Relaxed point defects in B6SiNa (Cmce)

Each is one defect in a periodic cell, named by the atoms that it adds and removes. Nearby atoms may have rearranged, and its site needn't be the most stable one. Unless it was free, the lattice is the bulk crystal's, which may come from another functional.

One interstitial H atom (B72HNa12Si12, charge +1), loosely relaxed in r2SCAN+rVV10:
97
Lattice="6.1132 0 -8.6461 -9.1699 -5.6331 0 -9.1699 5.6331 0" pbc="T T T"
B -10.783 -0.862 -8.365
B -7.56 -0.899 -8.363
B -1.44 -0.902 -8.364
B 1.423 -0.874 -8.367
B -4.488 4.722 -8.38
B -4.69 -0.895 -8.345
B -3.078 -3.95 -8.171
B -0.009 1.688 -8.158
B -6.197 1.682 -8.145
Si -9.183 -1.826 -7.566
Si -3.064 -1.828 -7.569
Si -6.128 3.807 -7.578
B -0.006 -1.095 -7.355
B -3.051 4.536 -7.356
Na -6.111 -3.599 -7.306
B -6.136 -1.103 -7.341
Na -9.196 2.034 -7.313
Na -3.03 2.03 -7.318
B -4.04 -5.226 -7.247
B -11.265 0.426 -7.235
B -7.127 0.406 -7.23
B -5.184 0.409 -7.202
B -0.978 0.416 -7.228
B 0.966 0.423 -7.234
B -5.155 -5.221 -5.743
Na -3.089 -3.6 -5.674
B -10.163 0.425 -5.736
B -8.225 0.417 -5.737
B -4.051 0.428 -5.737
B -2.101 0.42 -5.736
B 2.07 0.416 -5.744
Na -6.153 2.045 -5.664
Na -0.004 2.041 -5.666
B -9.193 -1.093 -5.61
B -3.076 -1.091 -5.62
B -6.125 4.536 -5.622
Si -6.131 -1.825 -5.392
Si -0.013 -1.819 -5.417
Si -3.068 3.811 -5.409
B -6.126 -3.95 -4.813
B -9.18 1.694 -4.812
B -3.068 1.692 -4.808
B -10.623 -0.874 -4.601
B -7.754 -0.889 -4.61
B -4.51 -0.879 -4.613
B -1.642 -0.884 -4.619
B 1.609 -0.884 -4.615
B -4.691 4.742 -4.615
B -7.74 0.86 -4.051
B -7.558 -4.768 -4.048
B -13.861 0.86 -4.048
B -10.615 0.882 -4.037
B -4.502 0.873 -4.043
B -1.634 0.865 -4.045
B -9.188 -1.704 -3.841
B -3.073 -1.701 -3.85
B -6.126 3.927 -3.85
Si -9.179 -3.831 -3.251
Si -12.243 1.807 -3.254
Si -6.125 1.809 -3.254
B -9.169 1.075 -3.058
B -6.124 -4.558 -3.042
Na -12.228 -2.055 -2.984
Na -6.117 -2.056 -2.989
B -3.068 1.077 -3.038
Na -9.237 3.639 -3.016
B -14.318 -0.439 -2.922
B -10.149 -0.427 -2.908
B -8.202 -0.441 -2.914
B -4.044 -0.433 -2.922
B -2.099 -0.437 -2.917
B -7.09 5.193 -2.922
Na -3.141 -2.049 -1.358
B -13.223 -0.445 -1.42
B -11.269 -0.436 -1.416
B -7.093 -0.448 -1.419
B -5.159 -0.432 -1.418
B -0.988 -0.439 -1.424
Na -6.068 3.593 -1.35
B -8.189 5.211 -1.422
B -9.186 -4.556 -1.307
Na -9.182 -2.06 -1.348
B -12.287 1.069 -1.308
B -6.133 1.08 -1.3
Si -8.915 1.904 -1.187
Si -6.133 -3.826 -1.086
Si -3.065 1.802 -1.087
B -12.233 -1.709 -0.485
B -6.116 -1.708 -0.491
B -9.124 3.964 -0.502
H -10.261 1.849 -0.42
B -7.753 -4.75 -0.29
B -13.707 0.845 -0.287
B -7.537 0.828 -0.262
B -4.695 0.878 -0.288
B -1.447 0.853 -0.294
B -10.939 0.809 -0.236

One interstitial H atom (B192HNa32Si32, charge -1), relaxed in r2SCAN+rVV10:
257
Lattice="0 11.2662 8.6461 0 11.2662 -8.6461 -12.2265 0 8.6461" pbc="T T T"
B -0.048 10.207 -7.362
B -0.989 11.717 -7.249
B -2.078 11.696 -5.737
B -3.039 10.187 -5.616
B -0.015 7.319 -4.801
B -3.053 12.962 -4.804
B -4.479 10.391 -4.607
B -1.587 10.389 -4.619
B -4.486 12.137 -4.04
B -1.618 12.138 -4.043
B -3.039 9.575 -3.849
B 0 15.207 -3.842
Si -3.057 7.449 -3.252
B -0.008 6.712 -3.034
Na -0.013 9.226 -3.017
B -3.055 12.347 -3.031
Na -3.043 14.848 -2.979
B -0.001 17.987 -3.028
B -0.977 5.195 -2.909
B -4.028 10.838 -2.911
B -2.078 10.838 -2.918
B -0.974 16.474 -2.911
B -2.084 5.204 -1.413
Na -3.058 9.224 -1.352
B -7.093 10.838 -1.406
B -5.144 10.837 -1.414
B -0.975 10.838 -1.418
B -4.031 16.469 -1.414
B -2.084 16.469 -1.415
B -3.058 6.719 -1.297
B -6.118 12.347 -1.294
B -0.001 12.351 -1.297
Na -6.115 14.847 -1.346
Na 0.001 14.856 -1.347
B -3.058 17.981 -1.297
Si -6.115 7.45 -1.071
Si -0.002 7.454 -1.084
Si -3.061 13.08 -1.077
Si 0.001 18.718 -1.074
B -3.061 3.942 -0.481
B -6.133 9.574 -0.475
B -0.002 9.571 -0.489
B -3.058 15.202 -0.481
B -0.015 20.85 -0.478
B -4.492 6.511 -0.284
B -1.624 6.509 -0.287
B -10.799 12.142 -0.287
B -7.553 12.138 -0.281
B -4.686 12.137 -0.285
B -1.434 12.139 -0.287
B -4.49 17.773 -0.285
B -1.624 17.769 -0.287
B -4.491 4.765 0.284
B -1.625 4.765 0.284
B -10.817 10.4 0.278
B -7.583 10.389 0.294
B -4.692 10.391 0.284
B -1.435 10.394 0.28
B -4.491 16.029 0.283
B -1.624 16.025 0.284
B -0.002 1.707 0.472
B -3.057 7.333 0.478
B -6.117 12.963 0.479
B -0.002 12.961 0.479
B -3.054 18.597 0.478
Si -0.002 3.822 1.072
Si -9.256 9.405 1.134
Si -3.061 9.452 1.072
Si -6.114 15.087 1.072
Si 0 15.079 1.074
Si -3.059 20.723 1.071
Na -3.051 2.05 1.345
B -3.058 4.555 1.295
Na -6.147 7.691 1.347
Na 0 7.683 1.341
B -6.131 10.187 1.293
B -0.002 10.183 1.293
Na -9.183 13.313 1.35
Na -3.059 13.314 1.344
B -3.059 15.816 1.293
Na -0.034 18.936 1.339
B -8.199 6.056 1.411
B -4.034 6.068 1.412
B -2.084 6.067 1.412
B -11.259 11.691 1.412
B -7.093 11.697 1.413
B -5.147 11.694 1.412
B -0.976 11.695 1.41
B -4.029 17.331 1.413
B -2.085 17.323 1.415
H -10.705 8.673 2.162
B -4.024 0.428 2.909
B -7.087 6.058 2.908
B -5.143 6.065 2.909
B -0.974 6.066 2.909
B -10.139 11.692 2.91
B -8.181 11.718 2.925
B -4.034 11.697 2.907
B -2.084 11.697 2.907
B -7.088 17.334 2.91
B -5.138 17.334 2.91
B -0.972 17.322 2.911
Na -6.111 2.051 2.977
B -6.113 4.55 3.029
B 0.001 4.553 3.027
Na -9.147 7.668 2.981
Na -3.059 7.684 2.977
B -9.121 10.207 3.037
B -3.057 10.187 3.026
Na -12.222 13.305 2.975
Na -6.115 13.32 2.977
Na 0 13.308 2.975
B -6.113 15.823 3.027
B 0.001 15.809 3.031
Na -3.024 18.957 2.977
Si -3.057 3.82 3.25
Si -12.138 9.402 3.187
Si -0.001 9.453 3.249
Si -3.06 15.085 3.247
Si -6.11 20.72 3.248
Si -6.112 9.458 3.25
Si -9.169 15.09 3.252
B -6.117 7.33 3.844
B 0 7.332 3.842
B -9.168 12.973 3.85
B -3.059 12.963 3.839
B -6.114 18.599 3.844
B -10.795 4.756 4.039
B -7.548 4.759 4.04
B -4.68 4.762 4.039
B -1.433 4.764 4.038
B -10.579 10.401 4.045
B -4.489 10.394 4.037
B -1.624 10.397 4.037
B -10.793 16.032 4.039
B -7.547 16.032 4.039
B -4.68 16.032 4.038
B -1.434 16.018 4.04
B -7.715 10.422 4.052
B -10.799 6.507 4.6
B -7.549 6.503 4.61
B -4.683 6.507 4.607
B -1.434 6.509 4.606
B -10.598 12.142 4.61
B -4.491 12.141 4.605
B -1.625 12.142 4.604
B -7.733 12.161 4.621
B -10.793 17.777 4.608
B -7.548 17.776 4.609
B -4.681 17.778 4.607
B -1.439 17.758 4.612
B -6.114 3.936 4.804
B -9.156 9.584 4.8
B -3.057 9.574 4.802
B -6.112 15.209 4.804
B -0.001 15.198 4.806
Si -6.111 1.813 5.399
Si -3.058 7.449 5.394
Si -9.171 7.453 5.397
Si -12.224 13.084 5.393
Si -6.106 13.091 5.399
Si -0.002 13.084 5.396
Si -9.169 18.72 5.406
B -6.115 6.714 5.619
B -9.166 12.359 5.623
B -3.059 12.354 5.614
B -6.115 17.985 5.619
Na -9.18 3.585 5.67
B -11.252 5.206 5.734
B -7.088 5.202 5.737
B -5.14 5.203 5.736
Na -6.114 9.216 5.67
Na 0.001 9.227 5.671
B -10.139 10.845 5.736
B -8.188 10.847 5.743
B -4.031 10.84 5.734
B -2.085 10.842 5.734
Na -9.182 14.852 5.668
Na -3.058 14.856 5.666
B -11.253 16.474 5.736
B -7.088 16.47 5.735
B -5.14 16.475 5.736
Na -6.111 20.485 5.673
B -8.196 22.104 5.74
B -10.145 5.207 7.232
B -8.197 5.205 7.233
B -11.252 10.838 7.228
B -7.086 10.841 7.234
B -5.14 10.84 7.233
B -0.982 10.849 7.225
B -10.145 16.472 7.234
B -8.195 16.459 7.231
B -4.032 16.475 7.233
Na -12.224 3.591 7.3
B -9.17 6.718 7.348
Na -9.175 9.22 7.296
Na -3.048 9.217 7.297
B -0.004 12.36 7.345
Na -6.111 14.853 7.3
Na -9.155 20.492 7.337
B -6.113 12.353 7.353
B -9.163 17.977 7.355
Si -9.173 1.818 7.576
Si -6.114 7.45 7.575
Si -9.17 13.084 7.574
Si -3.066 13.092 7.569
B -9.172 3.939 8.166
B -6.115 9.574 8.166
B -9.17 15.197 8.163
B -1.438 12.161 8.346
B -10.605 6.51 8.359
B -7.738 6.507 8.362
B -10.795 12.138 8.361
B -7.547 12.142 8.364
B -4.681 12.141 8.363
B -10.598 17.773 8.367
B -7.733 17.757 8.357
B -10.604 4.766 8.93
B -7.738 4.763 8.93
B -10.796 10.393 8.928
B -7.546 10.398 8.931
B -4.682 10.394 8.931
B -1.455 10.423 8.915
B -10.602 16.022 8.929
B -7.736 16.018 8.929
B -9.17 7.332 9.125
B -6.112 12.964 9.128
B -9.156 18.586 9.122
Si -9.17 9.452 9.718
Si -6.111 15.084 9.721
B -9.171 4.553 9.942
B -6.114 10.188 9.943
B -9.171 15.81 9.939
Na -6.111 7.688 9.993
Na -9.181 13.314 9.995
B -10.144 6.066 10.058
B -8.196 6.066 10.059
B -11.254 11.694 10.057
B -7.087 11.699 10.061
B -5.137 11.698 10.061
B -10.146 17.32 10.061
B -11.253 6.066 11.556
Na -9.176 7.683 11.626
B -10.144 11.694 11.556
B -8.195 11.695 11.557
B -11.252 17.32 11.552
B -9.168 10.184 11.675
Si -9.171 15.08 11.895
B -9.169 12.961 12.489
B -10.601 10.393 12.687
B -7.735 10.394 12.687
B -10.604 12.139 13.253
B -7.737 12.139 13.253
B -9.169 9.572 13.457
B -9.171 12.35 14.265
B -10.145 10.839 14.386
B -11.258 10.845 15.878

One interstitial H atom (B192HNa32Si32, atomic moments summing to 0.6 μB), relaxed in r2SCAN+rVV10:
257
Lattice="0 11.2662 8.6461 0 11.2662 -8.6461 -12.2265 0 8.6461" pbc="T T T"
B -0.037 10.211 -7.375
B -0.99 11.715 -7.246
B -2.08 11.7 -5.743
B -3.045 10.183 -5.622
B -0.006 7.316 -4.802
B -3.054 12.962 -4.805
B -4.481 10.39 -4.608
B -1.608 10.4 -4.62
B -4.485 12.135 -4.041
B -1.617 12.139 -4.045
B -3.042 9.569 -3.849
B -0.001 15.206 -3.843
Si -3.055 7.449 -3.252
B -0.002 6.713 -3.031
Na -0.001 9.22 -2.995
B -3.053 12.347 -3.03
Na -3.047 14.848 -2.977
B -0.001 17.984 -3.029
B -0.975 5.2 -2.91
B -4.026 10.835 -2.912
B -2.073 10.837 -2.916
B -0.974 16.472 -2.911
B -2.083 5.205 -1.414
Na -3.048 9.218 -1.35
B -7.097 10.837 -1.408
B -5.144 10.834 -1.411
B -0.97 10.837 -1.417
B -4.031 16.468 -1.415
B -2.084 16.468 -1.415
Na 0 3.592 -1.347
B -3.057 6.718 -1.297
B -6.118 12.346 -1.294
B -0.001 12.351 -1.296
Na -6.114 14.846 -1.346
Na -0.001 14.856 -1.347
B -3.059 17.981 -1.297
Si -6.115 7.449 -1.072
Si -0.001 7.451 -1.078
Si -3.061 13.077 -1.076
Si -0.002 18.716 -1.078
B -3.059 3.941 -0.482
B -6.13 9.569 -0.474
B 0.001 9.57 -0.484
B -3.059 15.201 -0.482
B -0.011 20.846 -0.482
B -4.49 6.509 -0.284
B -1.624 6.508 -0.286
B -10.799 12.144 -0.291
B -7.554 12.14 -0.279
B -4.686 12.135 -0.282
B -1.435 12.137 -0.287
B -4.491 17.771 -0.285
B -1.626 17.768 -0.288
B -4.49 4.764 0.284
B -1.624 4.763 0.283
B -10.811 10.41 0.266
B -7.562 10.401 0.296
B -4.689 10.39 0.286
B -1.434 10.394 0.281
B -4.491 16.027 0.282
B -1.625 16.024 0.283
B -0.003 1.706 0.475
B -3.057 7.332 0.479
B -6.116 12.963 0.481
B -0.002 12.962 0.479
B -3.056 18.594 0.478
Si -0.002 3.821 1.073
Si -9.249 9.415 1.117
Si -3.06 9.451 1.072
Si -6.114 15.086 1.073
Si -0.001 15.08 1.074
Si -3.059 20.718 1.069
Na -3.063 2.051 1.343
B -3.056 4.553 1.295
Na -6.116 7.685 1.347
Na 0.001 7.682 1.343
B -6.125 10.184 1.3
B -0.001 10.183 1.294
Na -9.186 13.319 1.349
Na -3.053 13.314 1.344
B -3.059 15.814 1.294
Na -0.05 18.933 1.336
B -8.194 6.056 1.412
B -4.031 6.065 1.413
B -2.082 6.065 1.412
B -11.257 11.691 1.411
B -7.091 11.702 1.42
B -5.144 11.695 1.415
B -0.976 11.695 1.411
B -4.031 17.329 1.412
B -2.087 17.323 1.413
H -10.695 8.829 2.156
B -4.027 0.428 2.908
B -7.083 6.058 2.909
B -5.138 6.062 2.91
B -0.974 6.064 2.908
B -10.14 11.692 2.911
B -8.181 11.715 2.922
B -4.033 11.696 2.908
B -2.084 11.696 2.907
B -7.088 17.333 2.91
B -5.139 17.332 2.909
B -0.975 17.322 2.91
Na -6.113 2.051 2.978
B -6.111 4.549 3.029
B 0.001 4.552 3.027
Na -9.124 7.664 2.986
Na -3.049 7.684 2.976
B -3.057 10.185 3.026
Na -12.222 13.312 2.975
Na -6.11 13.323 2.979
Na -0.002 13.308 2.975
B -6.113 15.821 3.027
Na -3.041 18.951 2.975
B -9.133 10.211 3.051
Si -3.056 3.819 3.249
Si -12.15 9.417 3.206
Si -0.001 9.452 3.248
Si -3.059 15.084 3.247
Si -6.11 20.719 3.25
Si -6.112 9.453 3.252
Si -9.168 15.089 3.25
B -6.113 7.327 3.844
B 0.001 7.331 3.842
B -9.167 12.972 3.847
B -3.058 12.963 3.839
B -6.112 18.598 3.843
B -10.793 4.757 4.038
B -7.545 4.758 4.04
B -4.678 4.759 4.04
B -1.433 4.762 4.038
B -4.489 10.395 4.039
B -1.624 10.396 4.037
B -10.793 16.029 4.039
B -7.546 16.031 4.04
B -4.68 16.03 4.038
B -1.433 16.021 4.039
B -10.586 10.411 4.056
B -7.719 10.416 4.051
B -10.794 6.505 4.602
B -7.544 6.502 4.611
B -4.679 6.505 4.607
B -1.433 6.507 4.606
B -10.598 12.144 4.613
B -4.491 12.14 4.605
B -1.625 12.141 4.604
B -7.732 12.156 4.619
B -10.793 17.773 4.607
B -7.547 17.775 4.608
B -4.68 17.775 4.606
B -1.436 17.764 4.608
B -6.112 3.935 4.804
B -9.161 9.579 4.805
B -3.057 9.573 4.803
B -6.112 15.208 4.804
B 0 15.201 4.804
Si -6.11 1.81 5.398
Si -9.168 7.449 5.399
Si -3.057 7.448 5.395
Si -12.224 13.086 5.397
Si -6.106 13.089 5.401
Si -0.002 13.086 5.394
Si -9.17 18.717 5.401
B -6.112 6.713 5.62
B -9.166 12.358 5.625
B -3.059 12.352 5.615
B -6.113 17.984 5.619
Na -9.174 3.587 5.67
B -11.251 5.205 5.734
B -7.085 5.201 5.738
B -5.138 5.201 5.737
Na -6.111 9.215 5.67
Na 0 9.223 5.668
B -10.139 10.847 5.744
B -8.19 10.844 5.744
B -4.031 10.84 5.735
B -2.085 10.84 5.733
Na -9.173 14.855 5.67
Na -3.055 14.854 5.667
B -11.253 16.472 5.736
B -7.087 16.472 5.736
B -5.139 16.473 5.736
Na -6.113 20.483 5.671
B -8.199 22.103 5.739
B -10.144 5.205 7.233
B -8.196 5.204 7.233
B -11.251 10.839 7.233
B -7.086 10.84 7.235
B -5.14 10.839 7.233
B -0.98 10.845 7.225
B -10.146 16.471 7.234
B -8.196 16.465 7.232
B -4.031 16.473 7.232
Na -9.174 9.219 7.3
Na -3.054 9.218 7.296
B -0.005 12.359 7.344
Na -6.111 14.851 7.3
Na -9.16 20.488 7.317
B -9.17 6.717 7.351
B -6.113 12.351 7.353
B -9.168 17.979 7.353
Si -9.173 1.82 7.573
Si -6.114 7.448 7.574
Si -9.169 13.086 7.576
Si -3.065 13.09 7.568
B -9.17 3.939 8.167
B -6.114 9.572 8.166
B -9.171 15.2 8.165
B -1.439 12.157 8.349
B -10.604 6.508 8.361
B -7.737 6.507 8.363
B -10.794 12.14 8.363
B -7.547 12.141 8.364
B -4.681 12.139 8.363
B -10.603 17.772 8.366
B -7.735 17.764 8.361
B -10.603 4.763 8.93
B -7.737 4.763 8.931
B -10.794 10.394 8.93
B -7.546 10.396 8.931
B -4.682 10.394 8.93
B -1.452 10.416 8.917
B -10.603 16.023 8.93
B -7.736 16.021 8.929
B -9.17 7.331 9.126
B -6.112 12.963 9.128
B -9.163 18.582 9.123
Si -9.169 9.452 9.721
Si -6.111 15.084 9.721
B -9.17 4.553 9.942
B -6.113 10.186 9.943
B -9.17 15.812 9.94
Na -6.113 7.686 9.992
Na -9.177 13.314 9.996
B -10.144 6.065 10.059
B -8.196 6.065 10.06
B -11.254 11.695 10.059
B -7.087 11.697 10.061
B -5.138 11.696 10.06
B -10.146 17.323 10.061
B -11.253 6.064 11.555
Na -9.178 7.684 11.624
B -10.144 11.696 11.556
B -8.195 11.696 11.557
B -11.251 17.323 11.553
B -9.169 10.184 11.675
B -12.225 15.812 11.675
Si -9.168 15.081 11.894
B -9.168 12.962 12.489
B -10.603 10.395 12.685
B -7.735 10.394 12.688
B -10.603 12.141 13.253
B -7.736 12.138 13.254
B -9.171 9.571 13.453
B -9.17 12.351 14.264
B -10.145 10.84 14.382
B -11.258 10.847 15.871
